Relaxed surfaces of La4Ir6O19 (I23)

Miller indices refer to the conventional cell with roughly a = 9.2 Å. A slab's termination, or an adsorbate's site, needn't be the most stable one. Unless it was free, the lattice is the bulk crystal's, which may come from another functional.

A (211) slab (18 Ir, 12 La and 57 O atoms, net moment 0.1 μB), relaxed in r2SCAN with the first 30 atoms held:
87
Lattice="7.8494 0 0 0.0025 12.8089 0 0 0 27.6017" pbc="T T F"
O 1.897 12.49 12.159
O 4.515 4.719 12.376
Ir 1.863 10.553 12.417
La 4.425 12.806 12.357
O 1.752 4.284 12.495
O 1.756 8.526 12.493
O 6.989 12.808 12.472
La 7.044 4.378 12.553
La 7.046 8.428 12.552
O 4.519 8.411 12.932
Ir 3.415 3.201 12.969
Ir 0.797 0.949 13.171
O 5.103 2.28 13.285
O 5.632 10.845 13.47
O 0.023 6.403 13.72
La 2.504 6.404 13.718
O 0.394 10.377 13.693
O 2.491 1.683 13.81
O 3.016 10.8 13.998
O 7.723 2.429 14.06
Ir 7.099 11.857 14.27
Ir 4.481 9.605 14.472
O 3.154 4.122 14.667
O 6.14 4.28 14.948
O 6.144 8.522 14.946
O 5.778 0.316 14.97
Ir 6.033 2.253 15.024
O 0.909 12.807 14.969
O 3.154 8.365 15.226
O 4.52 6.085 15.862
O 6.852 8.573 8.307
O 6.674 2.048 8.44
O 7.309 5.769 8.461
O 4.508 6.459 8.756
O 7.211 11.098 8.759
Ir 7.236 3.806 8.86
La 4.361 2.13 9.144
O 1.915 1.923 9.178
La 1.852 6.418 9.195
La 4.977 10.597 9.221
Ir 0.364 9.507 9.339
Ir 6.233 7.112 9.497
O 2.302 8.887 9.489
O 3.157 4.35 9.678
La 7.829 0.282 10.006
O 5.211 12.802 10.009
O 5.791 3.883 10.188
O 0.534 4.532 10.282
O 0.165 7.724 10.269
O 5.239 8.693 10.434
Ir 4.594 5.448 10.544
Ir 1.891 3.178 10.741
O 0.731 10.717 10.809
O 3.121 6.687 11.199
O 3.596 10.689 11.235
O 3.519 2.057 11.285
O 6.18 6.372 11.322
Ir 3.378 8.655 11.297
O 0.474 2.046 11.547
La 6.953 6.427 16.006
La 1.831 1.969 16.125
Ir 4.486 4.121 16.144
O 7.206 11.103 16.052
O 4.371 2.109 16.175
O 4.44 10.634 16.218
La 1.865 10.781 16.173
O 1.893 6.401 16.286
O 7.017 1.871 16.715
O 0.306 4.198 16.755
Ir 6.097 9.65 16.822
Ir 3.496 7.405 16.926
O 0.024 8.827 17.09
O 2.769 12.77 17.076
O 2.933 3.832 17.288
La 5.046 12.787 17.291
O 5.211 8.058 17.469
O 5.658 4.286 17.695
Ir 1.623 5.159 17.803
O 2.398 8.852 17.796
Ir 7.102 3.149 18.218
O 0.183 6.508 18.285
O 6.016 10.686 18.308
O 3.123 6.238 18.422
Ir 0.876 8.2 18.758
O 0.742 3.815 19.066
O 6.265 1.924 19.189
O 0.802 8.604 20.385

A (321) slab (30 Ir, 20 La and 95 O atoms, net moment 4.1 μB), relaxed in r2SCAN with the first 59 atoms held:
145
Lattice="7.8494 0 0 -2.6201 19.5674 0 0 0 29.1374" pbc="T T F"
Ir 1.856 1.6 12.162
O 3.519 0.447 12.423
Ir 4.474 3.849 12.39
O -0.132 6.523 12.437
O -0.867 13.492 12.439
La 4.424 13.385 12.478
O 0.529 0.239 12.668
Ir -0.759 15.497 12.748
O 5.101 7.209 12.824
O 1.897 13.296 12.848
O -0.725 17.448 12.861
La 1.803 17.721 13.115
La -0.119 11.177 13.24
O 5.25 11.175 13.242
O 4.367 17.7 13.228
O 6.134 4.65 13.256
O 3.155 4.962 13.317
Ir 3.41 6.853 13.737
O 0.531 8.756 13.74
O 3.01 15.584 13.837
O 4.515 2.786 14.027
O 3.518 8.858 14.046
O 5.621 15.082 13.967
O 1.752 2.336 14.062
La 7.044 2.417 14.137
Ir -1.823 18.501 14.095
Ir 3.415 1.183 14.322
O 0.394 15.44 14.347
O 5.103 0.219 14.458
Ir 1.859 14.177 14.586
O 3.521 13.024 14.847
Ir 4.476 16.427 14.814
La -0.803 6.395 14.902
O 1.756 6.502 14.863
O -0.129 19.101 14.861
O 0.532 12.817 15.092
O 7.723 0.219 15.248
Ir 1.863 8.507 15.172
O 4.519 6.306 15.272
O 1.897 10.458 15.285
La 4.425 10.731 15.539
O 0.023 4.185 15.666
La 2.504 4.187 15.664
O -0.86 10.71 15.652
O -1.713 17.227 15.68
O 3.158 17.539 15.741
O 3.154 1.766 16.164
Ir 3.412 19.431 16.161
O 5.632 8.594 16.261
O 0.394 8.092 16.391
O 6.14 1.868 16.47
Ir 0.8 11.511 16.519
O 1.755 14.913 16.486
O 4.517 15.364 16.451
La -0.803 14.995 16.561
Ir 3.417 13.761 16.746
O 3.016 8.45 16.771
O 5.105 12.796 16.882
Ir 4.481 7.187 17.01
O 4.678 11.707 7.914
O 6.163 8.597 8.057
Ir 4.727 9.787 8.184
O 1.85 12.334 8.392
O 4.187 14.428 8.381
O 2.94 9.704 8.568
La -0.7 12.206 8.78
O 0.383 10.096 8.976
Ir 3.608 12.756 9.261
O 4.588 16.796 9.261
Ir 5.587 15.126 9.54
O 6.617 0.968 9.644
O -0.306 14.504 9.578
La 2.344 16.179 9.615
O 5.785 10.223 9.733
Ir -0.748 8.687 9.799
Ir 1.967 10.865 9.818
O 0.748 7.409 9.999
O 5.392 13.199 10.114
La 4.277 0.884 10.322
O 5.78 7.33 10.335
O 1.863 0.69 10.362
Ir 7.105 2.627 10.438
O 7.176 4.658 10.525
O 2.635 14.078 10.502
O 3.583 11.523 10.775
O 0.571 11.945 10.839
O 2.542 18.189 10.777
La 5.159 18.559 10.776
O 4.34 5.12 10.862
La 1.632 5.146 11.162
O -1.902 15.989 11.222
O 3.019 2.993 11.348
Ir 0.767 13.869 11.299
O 1.928 9.702 11.404
Ir 6.007 5.88 11.59
O 0.978 15.872 11.628
O 5.64 2.396 11.695
O -0.869 9.305 11.697
La 4.431 9.316 11.81
Ir 0.772 8.186 11.857
O 0.459 2.995 11.962
O 2.471 7.212 12.013
Ir -0.767 9.447 17.22
O 2.56 12.047 17.208
La -0.777 18.949 17.189
O 1.756 19.071 17.277
O 6.149 6.073 17.41
Ir 4.482 1.49 17.626
O 3.149 5.863 17.581
O -0.129 12.807 17.694
O 4.407 18.735 17.743
O 4.515 3.477 17.761
O 0.117 16.78 17.782
La 6.949 3.757 17.922
La 2.418 16.724 17.939
O 5.669 10.56 18.006
O 0.883 10.258 18.091
O 0.306 1.454 18.226
O 1.902 3.715 18.209
O 3.109 14.309 18.542
O 2.937 1 18.703
Ir 6.126 12.327 18.765
O 4.415 7.823 18.939
La 1.798 7.974 18.852
O -0.698 8.408 18.877
Ir 3.504 4.575 19.048
O 5.664 1.357 19.174
Ir 1.619 2.192 19.444
Ir 6.099 6.78 19.389
Ir 7.098 0.128 19.459
O 0.038 5.957 19.482
La 2.119 11.979 19.502
O 5.209 5.097 19.743
O 4.428 11.955 19.763
O 2.704 9.78 20.122
O 0.187 3.432 20.181
O 2.394 5.823 20.174
La 4.959 9.72 20.223
O -0.674 12.431 20.211
O 3.648 18.303 20.185
O 3.111 3.135 20.272
O 0.736 0.624 20.421
Ir 0.877 4.993 20.988
O 6.029 7.538 21.036
O 0.8 5.059 22.667

A (321) slab (30 Ir, 20 La and 95 O atoms, net moment 2.4 μB), relaxed in r2SCAN with the first 59 atoms held:
145
Lattice="7.8494 0 0 -2.6201 19.5674 0 0 0 29.1374" pbc="T T F"
Ir 1.856 1.6 12.162
O 3.519 0.447 12.423
Ir 4.474 3.849 12.39
O -0.132 6.523 12.437
O -0.867 13.492 12.439
La 4.424 13.385 12.478
O 0.529 0.239 12.668
Ir -0.759 15.497 12.748
O 5.101 7.209 12.824
O 1.897 13.296 12.848
O -0.725 17.448 12.861
La 1.803 17.721 13.115
La -0.119 11.177 13.24
O 5.25 11.175 13.242
O 4.367 17.7 13.228
O 6.134 4.65 13.256
O 3.155 4.962 13.317
Ir 3.41 6.853 13.737
O 0.531 8.756 13.74
O 3.01 15.584 13.837
O 4.515 2.786 14.027
O 3.518 8.858 14.046
O 5.621 15.082 13.967
O 1.752 2.336 14.062
La 7.044 2.417 14.137
Ir -1.823 18.501 14.095
Ir 3.415 1.183 14.322
O 0.394 15.44 14.347
O 5.103 0.219 14.458
Ir 1.859 14.177 14.586
O 3.521 13.024 14.847
Ir 4.476 16.427 14.814
La -0.803 6.395 14.902
O 1.756 6.502 14.863
O -0.129 19.101 14.861
O 0.532 12.817 15.092
O 7.723 0.219 15.248
Ir 1.863 8.507 15.172
O 4.519 6.306 15.272
O 1.897 10.458 15.285
La 4.425 10.731 15.539
O 0.023 4.185 15.666
La 2.504 4.187 15.664
O -0.86 10.71 15.652
O -1.713 17.227 15.68
O 3.158 17.539 15.741
O 3.154 1.766 16.164
Ir 3.412 19.431 16.161
O 5.632 8.594 16.261
O 0.394 8.092 16.391
O 6.14 1.868 16.47
Ir 0.8 11.511 16.519
O 1.755 14.913 16.486
O 4.517 15.364 16.451
La -0.803 14.995 16.561
Ir 3.417 13.761 16.746
O 3.016 8.45 16.771
O 5.105 12.796 16.882
Ir 4.481 7.187 17.01
O 4.673 11.718 7.921
O 6.162 8.599 8.082
Ir 4.729 9.798 8.199
O 1.844 12.34 8.415
O 4.18 14.45 8.385
O 2.936 9.721 8.57
La -0.698 12.216 8.779
O 0.376 10.097 8.971
O 4.596 16.813 9.248
Ir 3.614 12.773 9.264
Ir 5.594 15.135 9.53
O 6.62 0.978 9.632
O -0.295 14.515 9.579
La 2.352 16.173 9.606
O 5.79 10.231 9.745
Ir -0.741 8.688 9.812
Ir 1.956 10.862 9.824
O 0.751 7.401 9.991
O 5.397 13.21 10.113
La 4.283 0.877 10.321
O 5.784 7.314 10.337
O 1.867 0.697 10.368
Ir 7.106 2.619 10.441
O 7.177 4.652 10.54
O 2.638 14.089 10.509
O 3.577 11.529 10.786
O 0.565 11.948 10.844
O 2.555 18.194 10.782
La 5.161 18.526 10.79
O 4.336 5.112 10.861
La 1.635 5.156 11.159
O -1.914 15.983 11.228
O 3.02 2.989 11.349
Ir 0.768 13.874 11.299
O 1.924 9.708 11.413
Ir 6.006 5.88 11.592
O 0.979 15.878 11.625
O 5.64 2.396 11.695
O -0.874 9.3 11.685
La 4.415 9.331 11.804
Ir 0.766 8.191 11.854
O 0.463 2.992 11.962
O 2.469 7.22 12.015
Ir -0.771 9.444 17.222
O 2.558 12.048 17.209
La -0.787 18.94 17.191
O 1.75 19.064 17.26
O 6.15 6.076 17.412
Ir 4.485 1.479 17.623
O 3.16 5.858 17.582
O -0.134 12.805 17.694
O 4.395 18.734 17.748
O 4.533 3.464 17.776
O 0.119 16.777 17.782
La 6.956 3.764 17.93
La 2.422 16.715 17.938
O 5.659 10.553 18.003
O 0.885 10.253 18.087
O 0.3 1.457 18.24
O 1.907 3.711 18.208
O 3.118 14.311 18.54
O 2.93 0.982 18.689
Ir 6.116 12.319 18.759
O 4.414 7.819 18.938
La 1.795 7.969 18.851
O -0.704 8.412 18.883
Ir 3.504 4.566 19.054
O 5.652 1.312 19.181
Ir 1.629 2.192 19.449
Ir 6.097 6.778 19.394
Ir 7.116 0.127 19.468
O 0.038 5.959 19.489
La 2.108 11.961 19.502
O 5.217 5.09 19.738
O 4.419 11.948 19.758
O 2.698 9.771 20.128
O 0.189 3.431 20.18
O 2.397 5.822 20.174
La 4.957 9.716 20.225
O -0.679 12.392 20.207
O 3.726 18.28 20.218
O 3.123 3.128 20.288
O 0.755 0.634 20.428
Ir 0.882 4.989 20.989
O 6.023 7.535 21.04
O 0.811 5.049 22.668

A (301) slab (24 Ir, 16 La and 76 O atoms, net moment 2.2 μB), relaxed in r2SCAN with the first 50 atoms held:
116
Lattice="9.0562 0 0 4.5281 14.3254 0 0 0 28.8273" pbc="T T F"
O 2.585 0.064 12.275
O 4.331 4.342 12.324
O 9.253 9.125 12.299
La 3.097 9.637 12.398
O 4.528 14.298 12.446
Ir 4.528 0.146 12.504
La 10.487 4.811 12.552
O 10.999 14.268 12.637
Ir 9.056 11.023 12.773
Ir 1.34 1.421 12.929
Ir 7.716 1.421 12.929
Ir 4.528 6.143 13.085
O 6.471 2.898 13.221
La 5.959 12.356 13.306
Ir 4.528 2.695 13.355
O 9.056 2.869 13.413
La 7.625 7.529 13.46
O 8.86 12.825 13.535
O 2.585 2.777 13.584
O 4.725 8.042 13.559
O 7.56 10.449 13.882
O 10.552 10.815 14.005
O 4.528 10.497 14.348
O 4.528 0.936 14.381
O 2.997 5.716 14.364
O 6.059 5.716 14.364
O 9.056 5.716 14.364
O 1.496 0.617 14.723
O 7.56 0.984 14.846
O 11.641 8.655 15.144
O 4.725 3.391 15.169
O 4.331 12.933 15.193
La 7.625 3.903 15.268
O 9.056 8.564 15.315
Ir 4.528 8.738 15.373
La 10.487 13.402 15.422
O 6.471 8.534 15.507
Ir 4.528 5.289 15.643
Ir 7.716 10.012 15.799
Ir 10.397 10.012 15.799
Ir 9.056 0.41 15.955
O 6.471 11.49 16.091
La 10.487 6.622 16.176
Ir 4.528 11.287 16.225
La 3.097 1.796 16.33
O 9.056 11.46 16.283
O 9.253 2.308 16.429
O 4.331 7.091 16.405
O 11.641 11.369 16.454
O 3.032 4.715 16.752
O 9.043 3.77 8.678
O 9.118 7.263 8.898
O 7.602 12.228 8.92
O 10.567 12.344 8.948
O 9.017 0.751 9.064
O 7.06 5.58 9.51
O 8.844 10.079 9.482
O 4.507 5.584 9.644
Ir 9.05 2.36 9.839
Ir 8.966 5.535 9.808
La 6.196 10.499 9.916
O 1.852 5.44 9.98
Ir 9.092 11.941 9.96
Ir 3.121 6.916 10.124
Ir 5.83 6.994 10.106
O 4.498 8.461 10.191
Ir 9.102 8.436 10.445
O 11.017 8.484 10.409
O 7.104 8.468 10.705
La 11.981 13.336 10.668
O 9.332 13.695 10.747
La 6.069 3.8 10.802
O 7.544 1.687 10.943
O 8.613 4.04 11.02
O 1.411 2.194 11.111
O 9.041 6.715 11.407
O 4.571 11.411 11.42
O 10.525 11.444 11.425
O 7.609 11.472 11.429
O 4.605 1.91 11.546
O 6.112 6.226 11.867
O 3.009 6.821 12.05
O 6.084 5.242 16.897
O 9.064 4.709 17.134
O 4.544 9.547 17.228
O 4.549 0.052 17.326
O 6.048 14.304 17.26
O 12.114 14.28 17.261
O 10.542 9.294 17.635
O 8.515 7.215 17.766
O 7.032 2.976 17.934
O 7.762 9.698 17.895
La 7.423 12.535 17.952
La 5.935 7.673 18.125
O 4.833 11.964 18.063
O 1.98 2.81 18.315
Ir 9.074 3.038 18.268
O 1.859 5.852 18.628
Ir 3.189 4.301 18.674
Ir 5.74 4.38 18.663
Ir 4.574 13.852 18.698
La 6.276 0.95 18.894
Ir 8.909 5.61 18.893
Ir 9.163 8.69 18.939
La 12.136 10.597 18.991
O 8.712 1.359 19.275
O 7.029 5.641 19.266
O 4.568 2.986 19.378
O 4.442 5.779 19.358
O 4.228 8.631 19.722
O 12.025 13.261 19.654
O 6.021 13.459 19.754
O 9.084 4.003 19.985
O 9.107 7.175 20.142
O 10.529 9.297 20.193
La 2.731 7.222 20.366
